Relaxed structures: C2/m CuAl(10-1) on P63mc GaN(10-10)

2 cells of CuAl(10-1) on 5 of GaN(10-10), with [010] along [2-423]; the film is strained by +2.6% and +1.0% in the plane and −1.2% along its normal. The learned potential PET-MAD placed the film on the substrate, for up to three pairs of terminations. DFT then relaxed up to 6 Å on each side of the interface, with the rest of the substrate held and the rest of the film rigid, and the same atoms of each slab alone.

The strained slab of C2/m CuAl(10-1) alone (40 Al and 40 Cu atoms), relaxed in r2SCAN+rVV10:
80
Lattice="-6.3647 5.1828 0 -3.1824 -10.3655 0 0 0 25.92" pbc="T T F"
Cu -3.673 -5.172 6.578
Cu -6.855 -2.579 6.579
Al -5.282 -7.145 7.034
Al -8.464 -4.553 7.034
Cu -2.872 -7.435 7.333
Cu -6.055 -4.845 7.331
Al -4.515 -2.96 7.288
Al -7.697 -0.367 7.286
Cu -1.308 0.945 7.545
Cu -4.489 3.538 7.549
Cu -2.975 -1.091 7.823
Cu -6.157 1.501 7.823
Al -0.565 -1.381 8.134
Al -3.748 1.209 8.133
Cu -2.255 -3.444 8.374
Cu -5.438 -0.853 8.372
Al -3.858 -5.405 8.893
Al -7.044 -2.812 8.894
Al -3.494 -8.206 9.531
Al -6.673 -5.611 9.532
Cu -1.999 0.102 9.771
Cu -5.182 2.693 9.771
Al -3.783 -2.081 9.998
Al -6.965 0.51 9.998
Cu -1.3 -2.286 10.614
Cu -4.482 0.305 10.615
Al -2.932 2.204 10.738
Al -6.114 4.795 10.739
Cu -2.91 -4.26 10.851
Cu -6.093 -1.668 10.851
Cu -4.591 -6.305 11.036
Cu -7.773 -3.714 11.037
Al -2.134 -6.544 11.542
Al -5.315 -3.952 11.544
Cu -3.863 -8.642 11.915
Cu -7.045 -6.051 11.915
Al -2.343 -0.327 12.131
Al -5.525 2.264 12.131
Al -1.971 -3.08 12.862
Al -5.153 -0.489 12.862
Cu -3.635 -5.132 13.076
Cu -6.817 -2.541 13.076
Al -5.345 -7.214 13.418
Al -8.527 -4.623 13.418
Cu -2.882 -7.457 14.047
Cu -6.065 -4.865 14.047
Cu -1.366 0.883 14.132
Cu -4.549 3.474 14.132
Al -4.553 -3.013 14.186
Al -7.736 -0.422 14.186
Cu -3.029 -1.148 14.343
Cu -6.212 1.444 14.343
Al -0.53 -1.338 14.892
Al -3.712 1.253 14.892
Cu -2.324 -3.528 15.219
Cu -5.506 -0.937 15.219
Al -3.977 -5.551 15.501
Al -7.159 -2.96 15.501
Al -3.618 -8.358 16.168
Al -6.8 -5.767 16.168
Cu -2.041 0.054 16.412
Cu -5.224 2.645 16.412
Al -3.78 -2.075 16.835
Al -6.962 0.516 16.835
Cu -1.304 -2.286 17.128
Cu -4.487 0.305 17.128
Cu -3.013 -4.381 17.54
Cu -6.196 -1.79 17.54
Cu -4.66 -6.395 17.673
Cu -7.843 -3.804 17.673
Al -3.017 2.09 17.799
Al -6.2 4.681 17.799
Al -2.239 -6.674 18.058
Al -5.421 -4.083 18.058
Cu -3.927 -8.736 18.52
Cu -7.109 -6.145 18.52
Al -2.4 -0.41 18.881
Al -5.582 2.182 18.881
Al -1.932 -3.1 19.336
Al -5.115 -0.509 19.336
